Relaxed structures: amorphous Lu0.7Al0.3O0.91N0.39 on 4H-SiC

The learned potential PET-MAD made the insulator by melting and quenching. DFT then relaxed each cell, the stacks only partly.

A periodic stack with two interfaces, and hydrogen caps where the channel is cut (Al13C120H24Lu31N20O48Si120), relaxed in r2SCAN:
376
Lattice="9.2284 5.328 0 -9.2284 5.328 0 0 0 44.7265" pbc="T T T"
Si -4.577 2.694 0.008
Si 0.002 5.374 0.001
Si 3.1 5.375 0.012
Si -3.075 5.383 0.109
Si 6.141 5.361 0.133
Si -6.156 5.37 0.362
C 0.041 7.186 0.471
C -0.011 1.784 0.599
C 3.072 1.823 0.637
C -7.712 4.494 0.579
C -1.531 4.476 0.648
C 1.54 4.46 0.58
C 7.692 4.45 0.619
C 3.098 7.139 0.637
C -3.085 7.154 0.634
C -3.049 1.813 0.654
C -4.613 4.482 0.682
C 4.6 4.451 0.663
Si 0.012 7.125 2.442
Si -3.067 1.782 2.514
Si -0.011 1.773 2.483
Si -1.53 4.442 2.514
Si 1.532 4.444 2.494
Si 4.613 4.439 2.527
Si -3.069 7.123 2.512
Si 3.075 7.105 2.501
Si -1.532 9.767 2.495
Si 1.523 9.772 2.517
Si 3.075 1.787 2.555
Si -4.612 4.441 2.57
C -1.538 0.888 3.142
C 1.538 0.888 3.142
C -6.152 3.552 3.142
C -3.076 3.552 3.142
C 0 3.552 3.142
C 3.076 3.552 3.142
C 6.152 3.552 3.142
C -4.614 6.216 3.142
C -1.538 6.216 3.142
C 1.538 6.216 3.142
C 4.614 6.216 3.142
C 0 8.88 3.142
Si -1.538 0.888 5.036
Si 1.538 0.888 5.036
Si -6.152 3.552 5.036
Si -3.076 3.552 5.036
Si 0 3.552 5.036
Si 3.076 3.552 5.036
Si 6.152 3.552 5.036
Si -4.614 6.216 5.036
Si -1.538 6.216 5.036
Si 1.538 6.216 5.036
Si 4.614 6.216 5.036
Si 0 8.88 5.036
C -3.076 1.776 5.666
C 0 1.776 5.666
C 3.076 1.776 5.666
C -7.69 4.44 5.666
C -4.614 4.44 5.666
C -1.538 4.44 5.666
C 1.538 4.44 5.666
C 4.614 4.44 5.666
C 7.69 4.44 5.666
C -3.076 7.104 5.666
C 0 7.104 5.666
C 3.076 7.104 5.666
Si -3.076 1.776 7.554
Si 0 1.776 7.554
Si 3.076 1.776 7.554
Si -7.69 4.44 7.554
Si -4.614 4.44 7.554
Si -1.538 4.44 7.554
Si 1.538 4.44 7.554
Si 4.614 4.44 7.554
Si 7.69 4.44 7.554
Si -3.076 7.104 7.554
Si 0 7.104 7.554
Si 3.076 7.104 7.554
C 0 0 8.178
C -4.614 2.664 8.178
C -1.538 2.664 8.178
C 1.538 2.664 8.178
C 4.614 2.664 8.178
C -6.152 5.328 8.178
C -3.076 5.328 8.178
C 0 5.328 8.178
C 3.076 5.328 8.178
C 6.152 5.328 8.178
C -1.538 7.992 8.178
C 1.538 7.992 8.178
Si 0 0 10.071
Si -4.614 2.664 10.071
Si -1.538 2.664 10.071
Si 1.538 2.664 10.071
Si 4.614 2.664 10.071
Si -6.152 5.328 10.071
Si -3.076 5.328 10.071
Si 0 5.328 10.071
Si 3.076 5.328 10.071
Si 6.152 5.328 10.071
Si -1.538 7.992 10.071
Si 1.538 7.992 10.071
C -3.076 1.776 10.702
C 0 1.776 10.702
C 3.076 1.776 10.702
C -7.69 4.44 10.702
C -4.614 4.44 10.702
C -1.538 4.44 10.702
C 1.538 4.44 10.702
C 4.614 4.44 10.702
C 7.69 4.44 10.702
C -3.076 7.104 10.702
C 0 7.104 10.702
C 3.076 7.104 10.702
H -3.076 1.776 11.772
H 0 1.776 11.772
H 3.076 1.776 11.772
H -7.69 4.44 11.772
H -4.614 4.44 11.772
H -1.538 4.44 11.772
H 1.538 4.44 11.772
H 4.614 4.44 11.772
H 7.69 4.44 11.772
H -3.076 7.104 11.772
H 0 7.104 11.772
H 3.076 7.104 11.772
H -3.076 1.776 15.632
H 0 1.776 15.632
H 3.076 1.776 15.632
H -7.69 4.44 15.632
H -4.614 4.44 15.632
H -1.538 4.44 15.632
H 1.538 4.44 15.632
H 4.614 4.44 15.632
H 7.69 4.44 15.632
H -3.076 7.104 15.632
H 0 7.104 15.632
H 3.076 7.104 15.632
C -3.076 1.776 16.702
C 0 1.776 16.702
C 3.076 1.776 16.702
C -7.69 4.44 16.702
C -4.614 4.44 16.702
C -1.538 4.44 16.702
C 1.538 4.44 16.702
C 4.614 4.44 16.702
C 7.69 4.44 16.702
C -3.076 7.104 16.702
C 0 7.104 16.702
C 3.076 7.104 16.702
Si 0 0 17.333
Si -4.614 2.664 17.333
Si -1.538 2.664 17.333
Si 1.538 2.664 17.333
Si 4.614 2.664 17.333
Si -6.152 5.328 17.333
Si -3.076 5.328 17.333
Si 0 5.328 17.333
Si 3.076 5.328 17.333
Si 6.152 5.328 17.333
Si -1.538 7.992 17.333
Si 1.538 7.992 17.333
C 0 0 19.227
C -4.614 2.664 19.227
C -1.538 2.664 19.227
C 1.538 2.664 19.227
C 4.614 2.664 19.227
C -6.152 5.328 19.227
C -3.076 5.328 19.227
C 0 5.328 19.227
C 3.076 5.328 19.227
C 6.152 5.328 19.227
C -1.538 7.992 19.227
C 1.538 7.992 19.227
Si -3.076 1.776 19.85
Si 0 1.776 19.85
Si 3.076 1.776 19.85
Si -7.69 4.44 19.85
Si -4.614 4.44 19.85
Si -1.538 4.44 19.85
Si 1.538 4.44 19.85
Si 4.614 4.44 19.85
Si 7.69 4.44 19.85
Si -3.076 7.104 19.85
Si 0 7.104 19.85
Si 3.076 7.104 19.85
C -3.076 1.776 21.738
C 0 1.776 21.738
C 3.076 1.776 21.738
C -7.69 4.44 21.738
C -4.614 4.44 21.738
C -1.538 4.44 21.738
C 1.538 4.44 21.738
C 4.614 4.44 21.738
C 7.69 4.44 21.738
C -3.076 7.104 21.738
C 0 7.104 21.738
C 3.076 7.104 21.738
Si -1.538 0.888 22.369
Si 1.538 0.888 22.369
Si -6.152 3.552 22.369
Si -3.076 3.552 22.369
Si 0 3.552 22.369
Si 3.076 3.552 22.369
Si 6.152 3.552 22.369
Si -4.614 6.216 22.369
Si -1.538 6.216 22.369
Si 1.538 6.216 22.369
Si 4.614 6.216 22.369
Si 0 8.88 22.369
C -1.538 0.888 24.262
C 1.538 0.888 24.262
C -6.152 3.552 24.262
C -3.076 3.552 24.262
C 0 3.552 24.262
C 3.076 3.552 24.262
C 6.152 3.552 24.262
C -4.614 6.216 24.262
C -1.538 6.216 24.262
C 1.538 6.216 24.262
C 4.614 6.216 24.262
C 0 8.88 24.262
Si -4.616 4.439 24.832
Si 3.071 7.097 24.844
Si -0.005 1.772 24.91
Si -1.529 4.428 24.899
Si 1.541 4.442 24.877
Si 4.619 4.423 24.909
Si -6.152 7.098 24.909
Si -3.078 7.101 24.93
Si -0.009 7.103 24.9
Si 6.164 7.093 24.884
Si -1.544 9.746 24.933
Si 1.532 9.761 24.884
C -4.608 4.4 26.707
C 1.543 4.439 26.738
C 3.071 7.063 26.734
C 1.532 9.712 26.73
C -0.015 1.738 26.805
C -1.525 4.389 26.787
C 4.622 4.397 26.789
C -6.158 7.062 26.799
C -0.018 7.067 26.772
C -3.098 7.054 26.859
C 6.172 7.059 26.87
C -1.554 9.707 26.857
Si 4.601 7.952 27.056
Si 1.53 2.665 27.323
Si -6.173 5.237 27.403
Si -3.074 5.245 27.361
Si 0.01 5.3 27.383
Si 3.086 5.294 27.396
Si 1.525 7.948 27.412
Si 0.03 10.582 27.41
Si -1.508 2.643 27.544
Si 6.134 5.253 27.494
Si -1.532 7.901 27.517
Si -4.649 7.965 27.524
O 1.523 2.815 28.945
O -3.122 5.036 28.989
O 0.01 5.242 29.03
O 3.196 5.313 28.998
O 0.058 10.514 29.019
N -6.051 5.059 29.054
N 1.608 7.766 29.059
O 6.062 5.237 29.175
O -1.518 7.659 29.175
N -1.529 2.654 29.316
N 4.513 2.732 29.272
Al 4.455 4.537 29.924
Al -2.891 3.668 30.128
Lu -6.482 6.779 30.055
Lu 2.956 8.693 30.317
Lu -1.208 0.697 30.358
Lu 0.254 3.586 30.397
Lu -3.232 6.795 30.359
Lu 0.281 6.902 30.356
N -4.266 2.731 30.861
O 0.708 1.608 31.299
O -2.416 4.785 31.497
N 4.09 4.951 31.732
O 0.53 5.134 31.874
N -5.372 6.222 31.879
Al 5.067 6.513 31.906
O 1.835 7.566 31.893
O -2.886 8.177 31.865
O 6.848 5.908 32.176
Lu 4.288 2.938 32.729
Lu -4.339 4.278 32.813
O 0.196 9.623 32.886
Lu -7.455 6.076 33.058
Lu -1.012 4.939 33.337
Al 1.498 8.522 33.281
Lu -1.843 9.171 33.392
O 5.204 7.408 33.487
Lu 2.227 5.592 33.561
O -6.347 4.264 33.704
Al -2.355 1.483 33.755
O -1.19 2.796 33.82
O 2.387 2.593 33.9
O -1.265 7.115 34.146
O -3.067 4.984 34.419
O -3.864 7.867 34.502
O 1.646 7.554 34.725
N 0.541 4.954 34.945
N 6.919 5.42 34.956
Al -2.763 6.636 34.985
Lu 0.552 2.79 35.241
N 3.359 4.889 35.261
O -8.048 5.808 35.305
Lu 3.608 2.744 35.887
Lu -6.801 3.969 35.972
Lu -0.068 6.788 36.067
Lu 5.019 5.783 36.174
O -4.572 2.856 36.304
Lu 8.536 5.452 36.354
Lu -2.646 3.901 36.451
Al 1.938 4.915 36.611
N -2.22 6.385 36.721
O -1.027 2.35 36.776
O 0.439 8.848 36.814
N 1.84 3.077 37.032
O 5.18 3.626 37.225
O -5.062 6.452 37.363
Al -3.527 7.262 37.62
O 2.913 6.184 37.664
N 0.316 5.256 37.832
O -6.55 4.12 38.272
O -3.22 3.96 38.435
O 8.093 5.033 38.387
O 5.632 6.168 38.391
Lu 4.197 7.883 38.396
Lu 0.328 2.997 38.527
Lu 0.627 9.329 38.959
Lu -1.315 6.159 39.054
Lu 5.08 4.129 39.323
Lu -6.103 6.11 39.286
Al 7.121 6.097 39.313
O -2.982 7.516 39.301
Lu 1.725 5.744 39.446
O 1.051 0.914 39.634
O -1.548 2.293 39.954
N 0.35 7.399 39.964
Al -2.849 3.586 40.106
O 3.952 2.53 40.331
O 1.138 3.815 40.432
O 3.634 5.3 40.441
O -4.46 2.802 40.508
O 6.641 5.077 40.737
N -2.102 5.092 40.78
O -5.426 5.25 41.221
Lu -3.687 6.706 41.55
Lu 0.044 1.86 41.694
Lu 2.864 3.66 41.783
Lu 4.832 6.388 41.924
Al -5.659 3.695 42.044
Lu 0.189 7.373 42.1
Al 7.428 4.551 42.331
Al -1.628 4.567 42.446
N -1.756 8.101 42.825
N 1.945 8.358 42.837
N -1.431 2.851 42.936
N 8.979 5.369 42.854
O 1.565 2.551 43.082
O 4.48 2.626 43.072
N -4.503 2.827 43.095
O -0.129 5.41 43.056
O 3.207 5.36 43.101
O 6.099 5.305 43.224
O -3.028 5.408 43.212
Si 1.702 8.103 44.54
Si -0.056 0.039 44.56
Si -1.528 2.696 44.623
Si -1.594 8.037 44.58
Si 1.502 2.662 44.72
Si 4.614 2.696 44.704
